Relaxed point defects in CdMg7O8 (P4/mmm)

Each is one defect in a periodic cell, named by the atoms that it adds and removes. Nearby atoms may have rearranged, and its site needn't be the most stable one. Unless it was free, the lattice is the bulk crystal's, which may come from another functional.

O in place of one Cd atom (Cd4Mg35O41, charge -3, atomic moments summing to 0.9 μB), loosely relaxed in r2SCAN:
80
Lattice="0 4.3037 8.5774 4.3037 -8.6075 0 8.6075 4.3037 0" pbc="T T T"
Mg 6.43 -6.492 0.032
Mg 6.493 -2.216 0.019
Mg 2.123 -2.133 0
Cd 4.237 -0.025 0.028
Mg 6.465 2.133 0.003
O 8.633 2.239 0.001
Cd 4.329 -4.404 0.054
Cd 8.606 0.01 0.053
Mg 8.519 4.263 0.074
Cd 8.855 -4.319 0.188
O 10.673 -3.255 1.419
O 2.196 -2.116 2.133
O 6.43 -2.139 2.13
O 6.405 1.964 2.109
O 2.175 2.104 2.131
Mg 6.394 -4.359 2.211
Mg 8.89 -2.36 2.227
Mg 12.502 -2.447 2.161
Mg 4.323 -2.143 2.207
Mg 2.145 0.011 2.189
Mg 6.48 -0.049 2.202
Mg 4.331 2.185 2.207
Mg 8.484 2.232 2.18
O 8.78 4.231 2.199
O 4.326 -4.201 2.29
O 4.281 -0.036 2.297
O 8.588 0.111 2.287
Mg 10.75 0.187 2.26
O 8.346 -4.374 2.355
O 10.733 -1.637 2.622
Mg 2.105 2.127 4.246
Mg 6.437 2.19 4.217
Mg 8.532 4.271 4.245
Mg 4.264 -4.344 4.281
O 6.39 -4.343 4.329
Mg 6.477 -2.188 4.27
O 8.582 -2.2 4.332
Mg 2.146 -2.08 4.306
O 4.327 -2.132 4.311
O 2.168 0.001 4.308
Mg 4.326 -0.011 4.309
O 6.459 -0.033 4.307
Mg 8.625 -0.009 4.269
O 4.299 2.109 4.311
O 8.572 2.18 4.29
Mg 4.324 4.246 4.296
O 8.588 6.39 4.308
Mg 10.733 -2.327 4.394
O 10.759 0.211 4.367
O 6.431 4.237 4.444
O 4.333 -4.333 6.318
O 4.309 -0.028 6.323
O 8.6 -0.014 6.286
Mg 10.762 -0.018 6.3
O 4.243 4.252 6.321
O 8.621 4.294 6.31
Mg 6.406 -4.333 6.398
Mg 4.326 -2.21 6.384
O 6.453 -2.172 6.442
Mg 8.591 -2.157 6.418
Mg 2.136 0.011 6.381
Mg 6.498 -0.022 6.412
O 2.144 2.118 6.443
Mg 4.3 2.111 6.4
Mg 8.576 2.128 6.375
O 10.757 2.202 6.409
Mg 6.442 4.239 6.435
O 6.432 6.34 6.396
Mg 8.585 6.456 6.413
O 6.436 2.105 6.454
O 10.938 -0.249 8.151
Mg 10.766 2.117 8.411
O 4.286 -2.321 8.531
O 8.58 2.136 8.474
O 1.999 4.282 8.543
O 6.432 4.254 8.539
O 8.579 -2.175 8.55
O 2.164 -0.005 8.558
O 6.513 -0.042 8.561
O 4.29 2.111 8.56

Mg in place of one O atom (Cd5Mg36O39, charge +2), loosely relaxed in r2SCAN:
80
Lattice="0 4.3037 8.5774 4.3037 -8.6075 0 8.6075 4.3037 0" pbc="T T T"
Mg 2.181 -2.292 0.003
Mg 6.403 -2.201 0.016
O 8.555 -2.143 0.023
O 6.419 -0.007 0.008
Cd 8.575 0.002 0.025
O 6.453 -4.312 0.061
O 4.417 2.143 0.062
Cd 8.49 4.248 0.309
Mg 6.841 -6.275 0.363
Mg 4.286 -2.211 2.108
O 10.771 -2.155 2.144
O 2.094 -2.113 2.083
O 6.446 -2.149 2.143
O 6.497 2.195 2.138
Mg 6.44 -4.245 2.243
Mg 8.588 -2.142 2.206
O 4.282 0.048 2.246
Mg 6.443 -0.024 2.175
Mg 10.766 -0.03 2.185
Mg 8.571 2.09 2.226
O 4.291 -4.33 2.275
O 8.623 -4.304 2.293
Mg 2.165 0.034 2.26
O 8.609 0.002 2.297
O 2.173 2.18 2.254
Mg 4.423 2.173 2.271
Mg 6.416 4.346 2.279
Mg 4.3 -6.425 2.39
O 8.624 4.38 2.408
O 4.259 -2.126 4.133
Mg 4.326 0.075 4.219
Mg 10.606 2.152 4.152
Mg 4.293 -4.263 4.29
O 6.463 -4.287 4.28
Mg 6.469 -2.125 4.259
O 8.63 -2.148 4.282
Mg 10.747 -2.122 4.33
O 2.145 0 4.321
O 6.439 0.009 4.269
Mg 8.585 -0.014 4.297
O 10.755 0.037 4.289
Mg 2.177 2.147 4.308
O 4.331 2.163 4.314
Mg 6.473 2.157 4.322
O 8.568 2.16 4.283
Mg 4.347 4.318 4.291
O 6.454 4.325 4.325
O 4.302 -6.394 4.385
Mg 8.574 4.318 4.36
Mg 3.84 -1.882 5.941
O 4.271 0.003 6.243
Mg 2.346 4.166 6.229
O 4.315 -4.095 6.32
O 8.598 0.003 6.294
O 4.338 4.29 6.302
O 8.574 4.334 6.326
O 6.578 -2.123 6.358
Mg 8.646 -2.135 6.369
Mg 6.462 -0.01 6.373
Mg 10.721 0.039 6.384
Mg 2.052 0.07 6.406
Mg 4.348 2.064 6.434
Mg 8.551 2.153 6.383
O 10.614 2.197 6.402
Mg 6.448 4.3 6.415
Mg 8.577 6.484 6.427
O 10.763 -2.104 6.459
O 6.454 2.126 6.457
O 2.147 2.174 6.458
Mg 5.267 -2.883 7.441
O 10.754 0.088 8.517
O 2.061 4.59 8.544
O 8.628 6.472 8.542
Cd 4.305 -0.583 8.567
Cd 8.622 0.028 8.567
O 4.267 2.008 8.571
Mg 10.594 2.162 8.575
Cd 4.254 4.217 8.571
O 10.765 4.271 8.569
Mg 6.441 6.419 8.572

Mg in place of one O atom (Cd5Mg36O39, charge +4), loosely relaxed in r2SCAN:
80
Lattice="0 4.3037 8.5774 4.3037 -8.6075 0 8.6075 4.3037 0" pbc="T T T"
O 10.748 -4.205 0.013
Mg 10.479 -2.169 0.022
Mg 6.425 -2.022 0.001
O 6.417 0.019 0.01
Cd 8.566 0.02 0.03
Mg 6.48 2.167 0.018
Cd 4.261 -4.371 0.064
Cd 12.854 -4.245 0.103
O 8.476 -2.177 0.051
O 4.508 2.16 0.112
Mg 7.014 -6.493 0.628
O 2.101 -2.106 2.041
O 6.422 -2.212 2.078
O 10.819 -2.157 2.099
Mg 4.28 -2.141 2.111
Mg 8.571 -2.173 2.195
Mg 10.746 -0.061 2.205
Mg 6.46 0.017 2.165
O 4.244 0.067 2.244
Mg 8.561 2.149 2.169
O 6.52 2.186 2.166
Mg 6.448 4.334 2.22
O 4.299 -4.385 2.278
O 8.571 -4.359 2.28
Mg 6.43 -4.328 2.322
O 8.626 -0.002 2.27
O 8.632 4.379 2.326
Mg 2.132 0.015 2.35
O 2.102 2.13 2.388
Mg 4.523 2.163 2.378
Mg 4.298 -6.453 2.468
O 4.251 -2.15 4.067
Mg 10.556 2.123 4.07
O 8.696 -2.152 4.215
Mg 6.471 -2.147 4.186
O 6.441 0.004 4.218
Mg 4.314 -4.272 4.311
O 6.446 -4.323 4.306
Mg 8.642 -4.273 4.299
Mg 10.755 -2.132 4.334
Mg 4.334 -0.007 4.261
Mg 8.596 -0.03 4.264
O 10.783 0.06 4.309
Mg 6.491 2.147 4.323
O 8.565 2.156 4.267
O 6.458 4.309 4.308
Mg 8.555 4.282 4.344
O 2.153 -0.071 4.378
Mg 2.183 2.15 4.408
O 4.339 2.097 4.385
O 8.592 6.512 4.436
Mg 3.692 -2.105 5.833
O 6.745 -2.151 6.113
Mg 6.565 -4.26 6.291
Mg 8.689 -2.141 6.328
Mg 6.533 -0.056 6.258
O 8.605 0.007 6.284
O 4.348 4.292 6.308
O 8.556 4.296 6.335
O 4.378 -3.824 6.414
O 4.37 -0.379 6.372
Mg 2.03 -0.028 6.421
Mg 10.664 0.023 6.42
Mg 8.523 2.136 6.372
Mg 4.338 2.191 6.42
Mg 6.443 4.325 6.403
Mg 8.578 6.384 6.444
O 10.787 -2.087 6.464
O 6.428 2.07 6.49
O 2.157 2.155 6.506
O 10.549 2.156 6.511
Mg 5.465 -2.193 7.392
O 6.295 -0.609 8.427
O 2.014 4.827 8.417
O 8.634 6.519 8.544
Cd 8.51 -0.005 8.551
Mg 2.117 2.03 8.568
O 4.274 2.1 8.56
O 10.752 4.209 8.567
Cd 4.233 4.278 8.555

Mg in place of one O atom (Cd5Mg36O39, charge +3, atomic moments summing to 0.5 μB), loosely relaxed in r2SCAN:
80
Lattice="0 4.3037 8.5774 4.3037 -8.6075 0 8.6075 4.3037 0" pbc="T T T"
O 8.504 -2.168 0.026
Mg 10.545 -2.163 0.008
O 6.424 0.008 0.006
Cd 8.562 0.03 0.014
Mg 6.489 2.177 0.004
Cd 4.242 -4.463 0.055
Cd 12.838 -4.198 0.112
O 4.524 2.146 0.067
Mg 7.078 -6.498 0.663
Mg 4.272 -2.172 2.12
O 6.428 -2.209 2.075
O 10.779 -2.156 2.121
O 2.104 -2.108 2.065
Mg 8.587 -2.167 2.184
Mg 6.466 0.01 2.16
Mg 10.729 -0.039 2.204
O 4.247 0.076 2.237
O 6.526 2.183 2.165
Mg 8.574 2.161 2.189
Mg 6.444 4.334 2.219
O 4.285 -4.354 2.284
O 8.576 -4.367 2.276
Mg 6.421 -4.326 2.301
Mg 2.116 0.006 2.335
O 8.612 -0.001 2.267
O 8.615 4.359 2.332
Mg 4.282 -6.449 2.422
O 2.099 2.136 2.383
Mg 4.551 2.164 2.39
O 4.236 -2.138 4.099
Mg 10.593 2.138 4.15
Mg 6.468 -2.15 4.189
O 8.653 -2.158 4.226
Mg 4.312 0.009 4.247
O 6.437 0.005 4.217
Mg 4.295 -4.286 4.298
O 6.447 -4.313 4.294
Mg 10.74 -2.135 4.327
Mg 8.592 -0.021 4.263
O 10.759 0.038 4.291
Mg 6.501 2.153 4.331
O 8.573 2.158 4.282
Mg 4.323 4.32 4.301
O 6.448 4.308 4.305
Mg 8.56 4.308 4.34
O 12.884 -2.103 4.41
O 2.134 -0.032 4.356
O 4.342 2.119 4.368
Mg 2.165 2.151 4.387
Mg 3.839 -2.091 5.923
O 6.627 -2.148 6.149
Mg 6.531 -4.287 6.287
Mg 8.65 -2.144 6.335
O 4.308 -0.179 6.303
Mg 6.496 -0.054 6.268
O 8.59 -0.003 6.275
O 4.324 4.296 6.305
O 8.562 4.308 6.325
O 4.349 -3.989 6.358
Mg 2.052 -0.004 6.403
Mg 10.682 0.014 6.396
Mg 4.331 2.115 6.413
Mg 8.549 2.144 6.379
O 10.607 2.159 6.446
Mg 6.441 4.331 6.395
Mg 8.579 6.45 6.435
O 10.777 -2.1 6.452
O 6.442 2.078 6.484
O 2.148 2.176 6.494
Mg 5.508 -2.25 7.588
O 6.357 -0.565 8.479
Cd 8.532 0.005 8.54
Cd 4.263 4.244 8.542
O 2.076 4.764 8.483
O 10.726 0.072 8.572
Mg 2.114 2.039 8.571
O 4.28 2.059 8.566
Mg 6.429 2.257 8.57
O 10.725 4.243 8.561
O 8.626 6.54 8.556

Mg in place of one O atom (Cd5Mg36O39, charge +1, atomic moments summing to 0.6 μB), loosely relaxed in r2SCAN:
80
Lattice="0 4.3037 8.5774 4.3037 -8.6075 0 8.6075 4.3037 0" pbc="T T T"
O 2.169 -4.298 0.004
Mg 6.408 -2.191 0.016
O 8.579 -2.115 0.021
O 6.436 0.01 0.012
Cd 8.594 0.052 0.037
O 6.455 -4.286 0.086
O 4.405 2.141 0.054
Mg 6.805 -6.299 0.291
Cd 8.431 4.337 0.456
Mg 4.286 -2.218 2.099
O 2.111 -2.126 2.103
O 6.449 -2.144 2.144
Mg 6.436 -4.259 2.223
O 10.749 -2.168 2.165
Mg 8.592 -2.134 2.203
O 4.281 0.047 2.246
Mg 6.445 -0.011 2.175
Mg 10.775 -0.024 2.168
O 2.184 2.158 2.224
Mg 4.399 2.177 2.244
O 6.483 2.188 2.155
Mg 4.296 -6.469 2.349
O 4.295 -4.346 2.259
O 8.625 -4.296 2.301
Mg 2.152 0.011 2.262
O 8.601 0.011 2.305
Mg 8.575 2.111 2.26
Mg 6.402 4.326 2.323
O 8.628 4.239 2.537
O 4.265 -2.126 4.134
Mg 4.32 0.099 4.202
Mg 10.622 2.147 4.182
Mg 4.293 -4.273 4.268
O 6.471 -4.296 4.267
Mg 6.46 -2.133 4.258
O 8.617 -2.148 4.285
Mg 10.747 -2.123 4.33
O 2.156 0.005 4.325
O 6.437 0.002 4.269
Mg 8.585 -0.014 4.303
O 10.749 0.025 4.278
Mg 2.171 2.148 4.301
O 8.569 2.127 4.327
O 4.33 2.184 4.287
Mg 6.469 2.154 4.334
Mg 4.341 4.317 4.29
O 6.45 4.321 4.35
O 4.303 -6.415 4.363
Mg 8.582 4.318 4.421
Mg 3.892 -1.81 5.957
O 4.269 0.097 6.181
Mg 2.357 4.175 6.239
O 4.301 -4.162 6.255
O 8.578 -0.009 6.292
O 4.352 4.29 6.288
O 6.558 -2.166 6.369
Mg 8.643 -2.135 6.375
O 10.761 -2.124 6.438
Mg 6.437 -0.018 6.377
Mg 10.745 0.031 6.378
Mg 2.073 0.091 6.418
Mg 4.346 2.096 6.427
Mg 8.559 2.148 6.405
O 2.149 2.178 6.439
O 10.636 2.197 6.385
Mg 6.456 4.313 6.427
O 8.586 4.343 6.354
Mg 8.587 6.547 6.438
O 6.457 2.135 6.463
Mg 5.191 -2.98 7.448
O 10.7 0.012 8.447
O 2.114 4.488 8.44
Cd 4.315 -0.582 8.498
Cd 8.599 0.037 8.576
O 4.28 2.017 8.57
Mg 2.171 2.096 8.576
Mg 10.635 2.13 8.571
Cd 4.278 4.225 8.571
Mg 6.449 6.466 8.562
O 8.618 6.539 8.554

Mg in place of one O atom (Cd5Mg36O39, charge -1, atomic moments summing to 0.5 μB), loosely relaxed in r2SCAN:
80
Lattice="0 4.3037 8.5774 4.3037 -8.6075 0 8.6075 4.3037 0" pbc="T T T"
O 6.457 -4.307 0.024
Cd 8.628 -4.295 0.012
O 4.33 -2.323 0.001
Mg 6.404 -2.224 0.015
O 6.448 0.032 0.008
Cd 8.552 0.121 0.026
O 8.519 -2.105 0.059
O 10.684 0.141 0.122
Mg 10.45 -1.878 0.315
Cd 0.216 0.123 0.55
Mg 6.426 -4.348 2.149
Mg 4.315 -2.231 2.107
O 6.457 -2.16 2.131
O 6.452 2.188 2.126
Mg 8.545 -2.154 2.239
O 2.17 -2.134 2.191
Mg 6.438 0.023 2.166
Mg 10.779 0.062 2.225
O 2.192 2.141 2.187
Mg 4.318 2.185 2.154
Mg 4.289 -6.452 2.293
O 4.307 -4.34 2.283
O 8.63 -4.29 2.288
O 10.651 -2.136 2.275
Mg 2.219 -0.016 2.319
O 4.313 0.036 2.263
O 8.572 0.016 2.31
Mg 8.605 2.119 2.28
Mg 6.503 4.31 2.284
O 8.63 4.091 2.619
Mg 6.534 -2.177 4.188
O 4.345 -2.133 4.166
O 6.458 0.013 4.244
Mg 4.336 0.132 4.2
O 4.327 2.202 4.243
Mg 4.304 -4.291 4.273
O 6.455 -4.308 4.267
O 8.602 -2.161 4.28
Mg 10.737 -2.187 4.302
Mg 8.555 0.003 4.281
O 10.736 -0.007 4.262
Mg 2.17 2.169 4.319
Mg 6.466 2.177 4.307
Mg 10.752 2.158 4.304
Mg 4.303 4.282 4.285
O 6.449 4.302 4.342
O 8.603 6.46 4.337
O 2.205 0.013 4.352
O 8.582 2.089 4.365
Mg 8.63 4.315 4.452
Mg 4.689 -1.768 6.013
O 4.412 0.176 6.128
O 4.258 -4.261 6.229
Mg 10.566 -0.154 6.237
O 6.585 -2.139 6.298
O 8.56 -0.028 6.268
O 10.649 2.125 6.35
O 4.322 4.283 6.266
Mg 6.421 -4.299 6.39
Mg 8.594 -2.211 6.376
Mg 2.214 0.007 6.431
Mg 6.517 0.087 6.407
O 2.15 2.148 6.416
Mg 4.315 2.153 6.417
Mg 8.597 2.16 6.415
Mg 6.448 4.302 6.411
O 8.618 4.309 6.362
O 6.427 6.419 6.395
Mg 8.616 6.547 6.449
O 6.486 2.18 6.458
Mg 3.418 -3.018 7.489
O 10.755 -0.017 8.273
O 2.273 4.194 8.437
Mg 6.522 -2.241 8.535
Cd 4.262 -0.593 8.458
Mg 6.477 6.532 8.549
Mg 2.203 2.15 8.571
Cd 4.354 4.214 8.57
O 4.315 6.435 8.563
O 8.584 6.595 8.567

Cd in place of one O atom (Cd6Mg35O39, charge +2), loosely relaxed in r2SCAN:
80
Lattice="0 4.3037 8.5774 4.3037 -8.6075 0 8.6075 4.3037 0" pbc="T T T"
O 6.501 -4.299 0.001
Mg 10.528 -2.076 0.043
Cd 8.549 -0.089 0.026
O 10.74 -0.033 0.001
O 4.389 2.128 0
Mg 6.73 -6.341 0.051
Cd 8.627 3.624 0.661
O 6.489 -6.389 2.145
Mg 4.291 -2.18 2.11
O 6.448 -2.158 2.114
O 2.006 -2.127 2.077
O 6.549 2.174 2.1
Mg 6.465 -4.276 2.191
Mg 8.574 -2.169 2.221
O 10.728 -2.114 2.152
O 4.282 0.047 2.232
Mg 6.404 -0.046 2.166
Mg 10.759 -0.02 2.196
Mg 2.184 0.106 2.246
Mg 4.358 2.193 2.197
O 4.279 -4.29 2.269
O 8.64 -4.289 2.283
Mg 10.738 -4.219 2.271
O 8.587 -0.074 2.315
Mg 4.303 -6.348 2.369
Mg 8.564 1.866 2.44
O 8.598 4.556 2.45
O 4.269 -2.111 4.107
Mg 6.485 -2.14 4.228
Mg 4.304 0.101 4.21
Mg 10.712 2.179 4.248
Mg 4.296 -4.255 4.276
O 6.443 -4.264 4.28
Mg 8.599 -4.297 4.302
O 8.598 -2.159 4.291
Mg 10.736 -2.128 4.32
Mg 8.603 -0.069 4.336
O 2.154 0.03 4.282
O 6.447 0.013 4.26
O 10.752 0.036 4.28
O 8.592 2.141 4.336
Mg 2.173 2.207 4.308
O 4.321 2.181 4.261
Mg 6.438 2.17 4.33
O 6.446 4.317 4.313
O 4.298 -6.374 4.351
Mg 8.595 4.317 4.359
Mg 4.282 -1.931 5.964
O 4.294 0.042 6.223
O 4.305 -4.162 6.308
O 8.622 0.001 6.309
O 4.273 4.313 6.301
O 8.598 4.266 6.297
Mg 8.601 6.469 6.324
Mg 6.418 -4.262 6.371
Mg 8.625 -2.158 6.354
O 6.44 -2.097 6.403
O 10.736 -2.131 6.415
Mg 2.116 0.015 6.362
Mg 6.468 0.023 6.375
Mg 10.799 0.038 6.379
Mg 4.295 2.139 6.374
O 6.434 2.144 6.437
Mg 8.578 2.144 6.375
O 2.166 2.177 6.418
O 10.775 2.194 6.404
Mg 6.444 4.287 6.386
Cd 4.336 -2.816 8.138
O 8.593 6.259 8.242
Mg 2.179 1.997 8.497
Cd 4.212 4.226 8.547
Mg 6.429 6.336 8.493
Cd 4.322 -0.218 8.555
Cd 8.712 -0.025 8.574
O 10.927 0.117 8.57
O 4.257 2.038 8.572
Mg 6.418 2.1 8.559
O 8.552 2.104 8.562
O 6.389 4.259 8.571
O 2.005 4.457 8.576

Cd in place of one O atom (Cd6Mg35O39, charge -2, atomic moments summing to 1.1 μB), relaxed in r2SCAN:
80
Lattice="0 4.3037 8.5774 4.3037 -8.6075 0 8.6075 4.3037 0" pbc="T T T"
Mg 6.7 -6.471 0.007
O 6.535 -4.191 0.023
O 4.358 -2.1 0.027
Mg 6.463 -2.147 0.005
Cd 8.558 -0.026 0.013
O 10.642 0.127 0.014
Cd 8.615 4.103 0.071
O 2.13 -2.16 2.148
O 6.446 2.123 2.14
Mg 6.413 -4.332 2.164
Mg 8.578 -2.168 2.229
O 10.637 -2.157 2.235
Mg 4.3 -2.145 2.188
O 6.467 -2.132 2.155
Mg 2.11 0.003 2.168
Mg 6.449 -0.005 2.2
Mg 10.794 -0.026 2.163
O 2.276 2.138 2.241
Mg 8.584 2.108 2.235
Mg 4.337 2.171 2.216
Mg 6.483 4.316 2.176
O 8.611 -4.302 2.299
O 4.321 0.001 2.274
O 8.573 -0.004 2.307
Mg 4.306 -6.5 2.402
O 4.305 -4.224 2.377
O 8.587 4.162 2.435
O 4.297 -2.122 4.224
Mg 4.296 0.035 4.221
Mg 4.297 -4.309 4.284
O 6.465 -4.308 4.282
Mg 8.602 -4.306 4.274
Mg 6.485 -2.16 4.26
O 8.601 -2.159 4.28
Mg 10.718 -2.157 4.301
O 2.146 -0.007 4.28
O 6.456 -0.001 4.266
Mg 8.602 -0.013 4.29
O 10.738 -0.008 4.281
Mg 2.192 2.148 4.312
Mg 6.449 2.145 4.282
O 8.562 2.103 4.298
Mg 10.706 2.143 4.251
O 4.337 2.184 4.264
O 6.442 4.29 4.296
Mg 8.603 4.258 4.341
O 8.6 6.411 4.334
O 4.312 0.121 6.13
O 4.291 -4.402 6.189
Mg 4.291 -2.1 6.152
O 6.567 -2.157 6.325
Mg 8.625 -2.149 6.332
O 8.592 -0.015 6.265
Mg 8.563 2.119 6.345
Mg 4.314 2.177 6.331
O 10.624 2.156 6.32
O 4.326 4.293 6.256
O 8.576 4.286 6.288
Mg 6.403 -4.288 6.405
Mg 2.178 -0.017 6.393
Mg 6.419 -0.026 6.387
Mg 10.798 0.019 6.405
O 2.162 2.14 6.412
O 6.454 2.163 6.423
Mg 6.448 4.294 6.362
O 6.429 6.42 6.406
Mg 8.597 6.433 6.372
O 10.67 -0.133 8.544
Cd 4.287 0.171 8.509
O 2.256 4.153 8.55
Cd 4.337 4.312 8.55
O 8.538 6.38 8.523
Cd 4.299 -2.17 8.565
Cd 8.604 -0.007 8.57
Mg 2.147 2.141 8.566
O 8.539 2.156 8.568
Mg 10.503 2.169 8.566
O 6.448 4.294 8.57
O 4.36 6.436 8.574
Mg 6.435 6.433 8.555

Cd in place of one O atom (Cd6Mg35O39, charge -4), loosely relaxed in r2SCAN:
80
Lattice="0 4.3037 8.5774 4.3037 -8.6075 0 8.6075 4.3037 0" pbc="T T T"
O 10.688 -4.599 0.001
Cd 4.322 -4.188 0.01
O 6.58 -4.132 0.035
O 4.373 -2.12 0.011
Mg 6.457 -2.138 0.007
O 8.54 -2.14 0.005
O 2.233 -0.266 -0.001
O 6.417 -0.031 0.001
O 10.638 0.131 0.018
O 4.315 2.134 0.011
Cd 8.61 4.079 0.032
Mg 6.648 -6.357 0.099
Mg 10.821 -4.269 2.127
Mg 2.074 0.01 2.133
O 6.434 2.083 2.15
Mg 6.423 -4.317 2.182
O 2.133 -2.182 2.164
Mg 8.58 -2.165 2.235
Mg 4.29 -2.124 2.199
O 6.471 -2.115 2.167
Mg 6.446 -0.008 2.209
Mg 10.81 -0.026 2.183
Mg 8.577 2.085 2.213
Mg 4.356 2.187 2.217
Mg 4.332 -6.475 2.332
O 8.609 -4.288 2.307
O 10.593 -2.128 2.282
O 4.328 -0.01 2.267
O 8.564 -0.006 2.314
O 2.343 2.159 2.302
O 4.318 -4.148 2.416
O 8.591 4.089 2.425
O 4.301 -2.09 4.24
Mg 4.29 0.066 4.203
Mg 10.7 2.151 4.243
Mg 4.3 -4.299 4.302
O 6.466 -4.302 4.294
Mg 8.601 -4.301 4.277
Mg 6.497 -2.151 4.252
O 8.607 -2.154 4.285
Mg 10.726 -2.151 4.31
O 2.149 0.001 4.261
O 6.453 0.009 4.262
Mg 8.613 -0.013 4.297
O 10.749 0.003 4.301
Mg 6.447 2.145 4.265
O 8.531 2.087 4.275
Mg 2.19 2.152 4.324
O 4.353 2.197 4.274
O 6.44 4.281 4.277
Mg 8.6 4.25 4.319
O 8.603 6.373 4.279
O 4.33 0.167 6.108
O 4.307 -4.565 6.166
Mg 4.368 -1.954 6.158
O 10.514 2.206 6.237
O 6.601 -2.125 6.254
Mg 8.622 -2.135 6.342
O 8.584 -0.004 6.263
Mg 8.539 2.119 6.323
O 4.323 4.28 6.253
Mg 6.429 4.284 6.34
O 8.541 4.292 6.268
Mg 6.348 -4.257 6.449
Mg 2.204 -0.036 6.389
Mg 6.432 -0.011 6.399
O 2.168 2.097 6.405
Mg 4.306 2.175 6.353
O 6.454 2.176 6.416
O 6.416 6.368 6.402
Mg 8.594 6.376 6.35
Mg 10.88 0.102 6.468
Cd 4.271 -2.216 8.505
Cd 4.287 4.315 8.54
O 8.531 6.34 8.549
Cd 8.66 0.016 8.559
Mg 2.149 2.093 8.564
Mg 10.519 2.294 8.569
Cd 8.542 4.266 8.575
Mg 6.421 6.365 8.556

Cd in place of one O atom (Cd6Mg35O39, charge +1, atomic moments summing to 0.7 μB), loosely relaxed in r2SCAN:
80
Lattice="0 4.3037 8.5774 4.3037 -8.6075 0 8.6075 4.3037 0" pbc="T T T"
Mg 6.726 -6.372 0.041
O 6.504 -4.294 0.019
O 8.539 -2.19 0
Mg 10.518 -2.089 0.043
Cd 8.553 -0.078 0.049
O 10.732 -0.013 0.016
O 4.388 2.124 0.001
Cd 8.619 3.737 0.557
Mg 4.289 -2.184 2.113
O 6.449 -2.153 2.118
O 2.052 -2.137 2.093
O 6.518 2.165 2.115
O 6.487 -6.422 2.151
Mg 6.449 -4.295 2.187
Mg 8.574 -2.17 2.224
O 10.72 -2.134 2.16
O 4.289 0.039 2.238
Mg 6.419 -0.023 2.173
Mg 10.768 -0.016 2.194
Mg 2.167 0.063 2.235
Mg 4.352 2.183 2.195
Mg 4.299 -6.445 2.342
O 4.287 -4.318 2.273
O 8.627 -4.294 2.295
O 8.591 -0.034 2.326
Mg 6.441 4.353 2.266
Mg 8.574 1.97 2.42
O 8.587 4.375 2.534
O 4.277 -2.113 4.107
Mg 6.491 -2.141 4.226
Mg 4.301 0.106 4.198
O 4.298 -6.397 4.342
Mg 4.297 -4.269 4.272
O 6.444 -4.276 4.276
Mg 8.599 -4.297 4.299
O 8.603 -2.151 4.284
Mg 10.737 -2.132 4.319
O 2.161 0.021 4.293
O 6.447 0.012 4.258
Mg 8.605 -0.043 4.328
O 10.756 0.025 4.282
Mg 2.168 2.192 4.308
O 4.317 2.19 4.257
Mg 6.438 2.165 4.325
Mg 10.714 2.169 4.252
O 6.433 4.312 4.328
O 8.587 2.121 4.355
Mg 8.593 4.297 4.404
Mg 4.298 -1.91 5.964
O 4.304 0.087 6.175
O 4.305 -4.139 6.283
O 8.609 0.002 6.298
O 4.288 4.31 6.284
O 8.595 4.268 6.319
Mg 8.599 6.477 6.34
Mg 6.416 -4.251 6.384
Mg 8.626 -2.151 6.351
O 6.481 -2.094 6.371
O 10.74 -2.133 6.411
Mg 2.128 0.015 6.374
Mg 6.466 0.02 6.369
Mg 10.8 0.051 6.391
O 6.436 2.147 6.441
Mg 8.578 2.138 6.387
O 2.159 2.172 6.416
Mg 4.294 2.151 6.366
O 10.742 2.202 6.388
Mg 6.44 4.293 6.396
Cd 4.324 -2.71 8.16
O 8.583 6.26 8.279
Cd 4.317 -0.187 8.525
O 10.829 0.097 8.524
Mg 2.171 2.043 8.51
Cd 4.248 4.223 8.546
O 2.1 4.419 8.525
Mg 6.434 6.376 8.505
Cd 8.676 -0.024 8.576
O 4.272 2.037 8.575
Mg 6.425 2.105 8.567
O 6.398 4.271 8.573

Cd in place of one O atom (Cd6Mg35O39, charge -1, atomic moments summing to 1.9 μB), loosely relaxed in r2SCAN:
80
Lattice="0 4.3037 8.5774 4.3037 -8.6075 0 8.6075 4.3037 0" pbc="T T T"
Mg 6.714 -6.458 0.008
O 6.502 -4.222 0.003
O 4.332 -2.082 0.013
Cd 8.577 -0.036 0.002
Cd 8.603 4.103 0.013
O 2.133 -2.16 2.136
O 6.459 -2.14 2.145
O 6.451 2.13 2.138
Mg 6.432 -4.33 2.181
Mg 8.575 -2.167 2.231
O 10.642 -2.158 2.225
Mg 4.298 -2.132 2.2
Mg 2.128 0.011 2.18
Mg 6.45 -0.004 2.198
Mg 10.774 -0.028 2.178
O 2.272 2.142 2.241
Mg 8.587 2.113 2.217
Mg 4.34 2.164 2.23
Mg 6.47 4.314 2.182
O 8.606 -4.306 2.295
O 4.317 0.002 2.281
O 8.581 -0.005 2.297
Mg 4.31 -6.479 2.418
O 4.302 -4.241 2.354
O 8.597 4.209 2.371
O 4.296 -2.131 4.228
Mg 4.299 0.033 4.245
Mg 10.705 2.143 4.244
Mg 4.297 -4.311 4.283
O 6.459 -4.31 4.285
Mg 8.604 -4.307 4.278
Mg 6.487 -2.159 4.259
O 8.601 -2.159 4.28
Mg 10.716 -2.159 4.301
O 2.146 -0.007 4.282
O 6.452 -0.002 4.273
Mg 8.6 -0.012 4.283
O 10.744 -0.008 4.279
Mg 2.194 2.147 4.319
Mg 6.45 2.144 4.281
O 8.566 2.118 4.276
O 4.334 2.171 4.286
O 6.447 4.291 4.289
Mg 8.6 4.258 4.318
O 8.602 6.42 4.337
Mg 4.288 -2.134 6.148
O 4.294 -4.383 6.212
O 4.303 0.078 6.192
O 6.561 -2.158 6.335
Mg 8.627 -2.151 6.329
O 8.597 -0.012 6.267
Mg 8.561 2.125 6.331
O 10.628 2.149 6.32
Mg 4.311 2.174 6.348
O 4.318 4.294 6.265
O 8.581 4.286 6.281
Mg 6.427 -4.289 6.389
Mg 2.163 -0.026 6.384
Mg 6.431 -0.026 6.381
Mg 10.774 0.015 6.385
O 2.16 2.143 6.425
O 6.45 2.158 6.424
Mg 6.448 4.293 6.364
O 6.438 6.428 6.415
Mg 8.6 6.421 6.364
O 8.566 6.367 8.542
Cd 4.298 -2.164 8.565
O 10.702 -0.099 8.562
Cd 8.602 -0.007 8.569
Cd 4.296 0.179 8.557
Mg 2.145 2.143 8.568
O 8.531 2.143 8.569
Mg 10.489 2.147 8.563
Mg 6.461 2.165 8.575
O 2.203 4.202 8.572
Cd 4.319 4.324 8.559
O 6.448 4.295 8.57
O 10.695 4.388 8.571
O 4.367 6.449 8.573
Mg 6.436 6.426 8.562
